Relaxed point defects in PbSr7S8 (Fm-3m)

Each is one defect in a periodic cell, named by the atoms that it adds and removes. Nearby atoms may have rearranged, and its site needn't be the most stable one. Unless it was free, the lattice is the bulk crystal's, which may come from another functional.

One Sr vacancy (Pb8S64Sr55, charge -2), relaxed in r2SCAN+rVV10:
127
Lattice="-12.0194 0 12.0194 0 12.0194 12.0194 -12.0194 12.0194 0" pbc="T T T"
Pb 0 0 0
Sr -6.01 3.015 3.015
S -2.999 2.999 2.999
Sr -9.003 6.009 3.016
Sr -3.015 6.01 3.015
S -9.02 9.019 3
Sr -6.01 9.004 3.016
S -12.019 12.019 3.008
S -6.009 6.009 3.05
Sr -9.004 3.015 6.01
Sr -3.016 3.016 6.009
S -6.01 3.051 6.01
S -8.969 6.009 6.01
Sr -6.01 6.009 6.01
S -3.051 6.01 6.009
S -12.024 9.036 6.01
Sr -9.004 9.003 6.01
S -6.01 8.968 6.01
Sr -3.016 9.004 6.009
S -15.001 12.015 6.01
Sr -12.019 12.019 6.01
S -9.038 12.023 6.01
S -12.015 15.002 6.01
S -9.02 2.999 9.02
Sr -6.01 3.015 9.004
S -12.024 6.01 9.037
Sr -9.004 6.009 9.004
S -6.011 6.01 8.969
Sr -3.016 6.01 9.003
S -15.021 9.018 9.018
Sr -12.023 9.007 9.007
S -9.02 9.02 9.02
Sr -6.01 9.004 9.004
S -3 9.02 9.02
S -18.029 12.015 9.037
Sr -15.032 12.016 9.007
S -12.02 12.019 9.011
Sr -9.007 12.023 9.007
S -6.01 12.024 9.037
S -15.019 15.019 9.02
Sr -12.016 15.031 9.007
S -9.018 15.02 9.018
S -12.015 18.029 9.037
S -12.019 3.008 12.019
S -15.002 6.009 12.015
Sr -12.019 6.009 12.019
S -9.037 6.01 12.024
S -18.029 9.036 12.015
Sr -15.032 9.007 12.016
S -12.019 9.011 12.019
Sr -9.007 9.007 12.023
S -6.01 9.036 12.024
S -21.03 12.019 12.02
Sr -18.029 12.019 12.019
S -15.028 12.019 12.019
Pb -12.019 12.019 12.019
S -9.011 12.019 12.02
Sr -6.01 12.019 12.019
S -3.008 12.019 12.019
Sr -21.027 15.031 12.023
S -18.029 15.002 12.023
Sr -15.032 15.031 12.023
S -12.019 15.027 12.019
Sr -9.007 15.031 12.016
S -6.01 15.002 12.015
S -15.001 18.029 12.024
Sr -12.019 18.029 12.019
S -9.038 18.029 12.015
Sr -15.032 21.026 12.022
S -12.019 21.031 12.019
Pb -18.029 18.029 12.076
S -18.029 18.029 14.877
S -12.015 6.009 15.002
S -15.019 9.02 15.019
Sr -12.016 9.007 15.032
S -9.018 9.018 15.021
Sr -21.027 12.023 15.032
S -18.029 12.023 15.001
Sr -15.031 12.023 15.031
S -12.019 12.019 15.028
Sr -9.007 12.016 15.032
S -6.01 12.015 15.001
Sr -24.035 15.031 15.032
S -21.038 15.02 15.021
S -15.02 15.02 15.02
Sr -12.023 15.031 15.031
S -9.02 15.019 15.019
S -12.024 18.029 15.001
S -15.02 21.037 15.02
Sr -12.023 21.026 15.032
Sr -15.031 24.035 15.031
Sr -18.029 15.066 15.066
Sr -20.992 18.029 15.066
Sr -15.067 18.029 15.066
Sr -18.029 20.991 15.066
S -12.015 9.036 18.029
S -15.001 12.023 18.029
Sr -12.019 12.019 18.029
S -9.037 12.015 18.029
Pb -18.029 12.075 18.029
S -18.029 14.876 18.029
S -12.024 15.002 18.029
Sr -20.992 15.066 18.029
Sr -15.066 15.066 18.029
Pb -23.983 18.029 18.029
S -21.181 18.029 18.029
S -14.877 18.029 18.029
Pb -12.076 18.029 18.029
Sr -20.992 20.992 18.029
Sr -15.067 20.991 18.029
S -18.029 21.181 18.029
Pb -18.029 23.983 18.029
Sr -15.032 12.023 21.026
S -12.02 12.019 21.03
S -15.021 15.02 21.037
Sr -12.023 15.031 21.026
Sr -18.029 15.066 20.991
Sr -20.992 18.029 20.992
Sr -15.067 18.029 20.991
Sr -24.036 21.026 21.027
S -21.038 21.038 21.038
Sr -18.029 20.992 20.992
Sr -21.027 24.035 21.027
S -18.029 18.029 21.181
Sr -15.032 15.031 24.035
Pb -18.029 18.029 23.982
Sr -21.027 21.026 24.035
